Relaxed structures from a DFT study of the reaction Si2H6(g) → SiH3* + SiH3* (dissociative adsorption) at the two atoms of one dimer (bare Si and bare Si) on otherwise H-covered Si0.25Ge0.75(001)-2×1, strained to the lattice of Si (−3.0%)

They can include metastable forms and reference structures, such as a clean host or a free molecule. Learned potentials proposed many of the starting structures, and made any amorphous part.

A slab (Ge83H52Si31), relaxed in r2SCAN+rVV10 with the first 64 atoms held:
166
Lattice="15.3748 0 0 0 15.3748 0 0 0 27.5" pbc="T T F"
H 1.922 0.773 6
H 5.766 0.773 6
H 9.609 0.773 6
H 13.453 0.773 6
H 1.922 3.07 6
H 5.766 3.07 6
H 9.609 3.07 6
H 13.453 3.07 6
H 1.922 4.617 6
H 9.609 4.617 6
H 13.453 4.617 6
H 5.766 4.654 6.033
H 1.922 6.914 6
H 5.766 6.877 6.033
H 9.609 6.914 6
H 13.453 6.914 6
H 1.922 8.461 6
H 5.766 8.461 6
H 9.609 8.461 6
H 13.453 8.498 6.033
H 13.453 10.72 6.033
H 1.922 10.758 6
H 5.766 10.758 6
H 9.609 10.758 6
H 1.922 12.342 6.033
H 5.766 12.342 6.033
H 9.609 12.305 6
H 13.453 12.305 6
H 1.922 14.564 6.033
H 5.766 14.564 6.033
H 9.609 14.601 6
H 13.453 14.601 6
Ge 1.922 1.922 7.026
Ge 5.766 1.922 7.026
Ge 9.609 1.922 7.026
Ge 13.453 1.922 7.026
Ge 1.922 5.766 7.026
Si 5.766 5.766 7.026
Ge 9.609 5.766 7.026
Ge 13.453 5.766 7.026
Ge 1.922 9.609 7.026
Ge 5.766 9.609 7.026
Ge 9.609 9.609 7.026
Si 13.453 9.609 7.026
Si 1.922 13.453 7.026
Si 5.766 13.453 7.026
Ge 9.609 13.453 7.026
Ge 13.453 13.453 7.026
Ge 0 1.922 8.456
Ge 3.844 1.922 8.456
Si 7.687 1.922 8.456
Ge 11.531 1.922 8.456
Ge 0 5.766 8.456
Si 3.844 5.766 8.456
Ge 7.687 5.766 8.456
Ge 11.531 5.766 8.456
Ge 0 9.609 8.456
Ge 3.844 9.609 8.456
Ge 7.687 9.609 8.456
Si 11.531 9.609 8.456
Ge 0 13.453 8.456
Ge 3.844 13.453 8.456
Si 7.687 13.453 8.456
Ge 11.531 13.453 8.456
Si 7.657 0 9.804
Si 11.566 11.508 9.821
Ge 3.842 0.001 9.903
Ge 11.587 0 9.91
Si 15.349 0.003 9.871
Ge 7.644 3.816 9.866
Ge 11.561 3.847 9.905
Ge 15.327 3.846 9.901
Ge 3.87 3.874 9.868
Ge 0.005 7.687 9.908
Ge 3.847 7.658 9.879
Ge 7.675 7.685 9.899
Ge 11.572 7.712 9.878
Ge 3.831 11.528 9.903
Si 15.369 11.527 9.859
Ge 7.663 11.56 9.867
Ge 9.584 3.842 11.247
Ge 1.92 3.858 11.248
Si 1.877 11.507 11.219
Ge 9.653 11.54 11.208
Ge 9.562 15.345 11.205
Si 1.878 15.361 11.202
Si 13.502 0.027 11.346
Si 1.935 7.711 11.253
Ge 9.627 7.718 11.284
Ge 13.456 11.527 11.299
Ge 5.805 15.37 11.348
Ge 5.761 3.837 11.398
Ge 13.446 3.825 11.444
Ge 5.766 7.674 11.381
Ge 13.467 7.679 11.402
Ge 5.762 11.547 11.381
Ge 1.917 1.882 12.599
Ge 9.581 1.897 12.623
Ge 1.917 5.809 12.64
Si 1.925 9.618 12.566
Si 9.644 9.653 12.609
Ge 1.925 13.441 12.57
Si 9.591 13.445 12.588
Ge 9.658 5.764 12.678
Si 13.458 1.868 12.813
Ge 5.772 9.605 12.839
Ge 13.448 9.631 12.847
Ge 13.458 13.478 12.771
Ge 5.738 1.904 12.872
Ge 5.782 5.766 12.883
Ge 13.477 5.772 12.927
Ge 5.785 13.463 12.878
Si 3.715 1.893 14.142
Ge 11.47 1.898 14.129
Ge 0.133 9.58 14.129
Ge 3.723 9.621 14.127
Si 7.833 13.436 14.125
Si 3.735 13.469 14.114
Ge 11.422 13.459 14.094
Ge 0.055 1.92 14.151
Ge 7.767 1.881 14.224
Si 0.125 5.8 14.195
Ge 3.756 5.761 14.215
Ge 11.414 9.553 14.185
Ge 7.809 9.669 14.162
Ge 0.085 13.443 14.151
Ge 7.779 5.733 14.282
Ge 11.461 5.855 14.299
Si 8.797 7.71 15.02
Si 0.693 7.681 15.433
Ge 10.85 11.539 15.439
Ge 3.179 11.579 15.425
Si 8.422 11.586 15.421
Si 8.39 15.302 15.419
Ge 3.167 15.359 15.424
Ge 10.822 15.358 15.448
Ge 3.144 3.783 15.454
Ge 10.935 3.818 15.492
Ge 0.664 3.865 15.451
Ge 3.12 7.711 15.484
Ge 0.706 11.516 15.456
Ge 0.687 15.372 15.467
Ge 8.456 3.784 15.556
Si 10.998 7.744 15.72
H 0.123 7.739 16.808
H 3.796 11.567 16.83
H 7.817 11.579 16.783
H 7.824 15.245 16.799
H 3.771 15.34 16.834
H 3.721 3.748 16.876
H 11.511 3.675 16.909
H 0.087 3.837 16.873
H 3.705 7.783 16.901
H 0.122 11.496 16.876
H 11.426 11.599 16.86
H 11.416 15.325 16.863
H 0.123 15.359 16.895
H 7.87 3.798 16.975
H 13.289 5.88 17.089
H 9.911 5.612 17.957
H 13.337 7.99 18.269
Si 12.969 6.556 18.373
Si 10.715 6.319 18.987
H 10.101 7.647 19.236
H 13.834 5.937 19.418
H 10.624 5.525 20.244
